Relaxed crystal structures

As2O3 (P21/c), relaxed in r2SCAN+D4:
{"group": "P2_1/c", "cell": {"a": 8.044, "b": 4.571, "c": 10.766, "beta": 124.89}, "sites": [["As", "4e", 0.054, 0.2218, 0.3739], ["As", "4e", 0.4203, 0.6701, 0.3045], ["O", "4e", 0.0924, 0.6197, 0.8145], ["O", "4e", 0.1675, 0.639, 0.1321], ["O", "4e", 0.4619, 0.0478, 0.2868]]}

As2O3 (Cc), relaxed in r2SCAN+D4:
{"group": "Cc", "cell": {"a": 4.533, "b": 13.546, "c": 5.252, "beta": 93.17}, "sites": [["As", "4a", 0.0432, 0.106, 0.2587], ["As", "4a", 0.017, 0.3459, 0.3518], ["O", "4a", 0.0769, 0.2185, 0.4325], ["O", "4a", 0.1601, 0.3917, 0.6578], ["O", "4a", 0.1459, 0.1453, 0.9498]]}

As2O3 (Fdd2), relaxed in r2SCAN+D4:
{"group": "Fdd2", "cell": {"a": 16.965, "b": 8.397, "c": 4.636}, "sites": [["As", "16b", 0.0683, 0.1149, 0], ["O", "8a", 0, 0, 0.213], ["O", "16b", 0.0953, 0.2377, 0.2951]]}

BAsO3 (R3c), relaxed in r2SCAN+D4:
{"group": "R3c", "cell": {"a": 4.737, "c": 20.272}, "sites": [["As", "6a", 0, 0, 0.955], ["B", "6a", 0, 0, 0.1652], ["O", "18b", 0.3552, 0.2828, 0.0006]]}

As2O3 (Fdd2), relaxed in r2SCAN+D4:
{"group": "Fdd2", "cell": {"a": 15.597, "b": 5.728, "c": 7.503}, "sites": [["As", "16b", 0.0574, 0.2338, 0], ["O", "8a", 0, 0, 0.1029], ["O", "16b", 0.0896, 0.3465, 0.213]]}

As2O3 (Fmm2), relaxed in r2SCAN+D4:
{"group": "Fmm2", "cell": {"a": 5.283, "b": 9.174, "c": 7.762}, "sites": [["As", "8c", 0, 0.3372, 0.868], ["O", "4a", 0, 0, 0.4979], ["O", "8b", 0.25, 0.25, -0.0147]]}

As2O3 (P21), relaxed in r2SCAN+D4:
{"group": "P2_1", "cell": {"a": 8.013, "b": 4.55, "c": 5.36, "beta": 124.19}, "sites": [["As", "2a", 0.9388, 0.0362, 0.752], ["As", "2a", 0.4164, 0, 0.1058], ["O", "2a", 0.9726, 0.4108, 0.873], ["O", "2a", 0.1652, -0.0141, 0.768], ["O", "2a", 0.4683, 0.3777, 0.0819]]}

ScAsO3 (R3c), relaxed in r2SCAN+D4:
{"group": "R3c", "cell": {"a": 5.242, "c": 15.549}, "sites": [["As", "6a", 0, 0, 0.061], ["Sc", "6a", 0, 0, 0.2737], ["O", "18b", 0.3122, -0.0141, 0.0135]]}

ScAsO3 (R3m), relaxed in r2SCAN+D4:
{"group": "R3m", "cell": {"a": 5.737, "c": 7.562}, "sites": [["As", "3a", 0, 0, 0.146], ["Sc", "3a", 0, 0, 0.7816], ["O", "9b", 0.8524, 0.1476, 0.0068]]}

LuAsO3 (R3m), relaxed in r2SCAN+rVV10:
{"group": "R3m", "cell": {"a": 5.969, "c": 7.879}, "sites": [["As", "3a", 0, 0, 0.129], ["Lu", "3a", 0, 0, 0.769], ["O", "9b", 0.8571, 0.1429, -0.0015]]}

GaAsO3 (R3m), relaxed in r2SCAN+D4:
{"group": "R3m", "cell": {"a": 5.437, "c": 7.204}, "sites": [["As", "3a", 0, 0, 0.153], ["Ga", "3a", 0, 0, 0.7757], ["O", "9b", 0.8478, 0.1522, -0.0012]]}

As2O3 (Cc), relaxed in r2SCAN+rVV10:
{"group": "Cc", "cell": {"a": 4.517, "b": 13.485, "c": 5.217, "beta": 93.09}, "sites": [["As", "4a", 0.0432, 0.1052, 0.2587], ["As", "4a", 0.0174, 0.3464, 0.3486], ["O", "4a", 0.0773, 0.2186, 0.4322], ["O", "4a", 0.1585, 0.3927, 0.6573], ["O", "4a", 0.1443, 0.1447, 0.947]]}

As2O3 (Pc), relaxed in r2SCAN+D4:
{"group": "Pc", "cell": {"a": 4.534, "b": 13.438, "c": 6.741, "beta": 128.89}, "sites": [["As", "2a", 0, 0.0963, 0], ["As", "2a", 0.1211, 0.1453, 0.5946], ["As", "2a", 0.2906, 0.4032, 0.4658], ["As", "2a", 0.4114, 0.3551, 0.0596], ["O", "2a", 0.1277, 0.3574, 0.1596], ["O", "2a", 0.2708, 0.4683, 0.8856], ["O", "2a", 0.5324, 0.1061, 0.9035], ["O", "2a", 0.8217, 0.3943, 0.3685], ["O", "2a", 0.836, 0.1417, 0.6932], ["O", "2a", 0.9811, 0.0322, 0.4202]]}
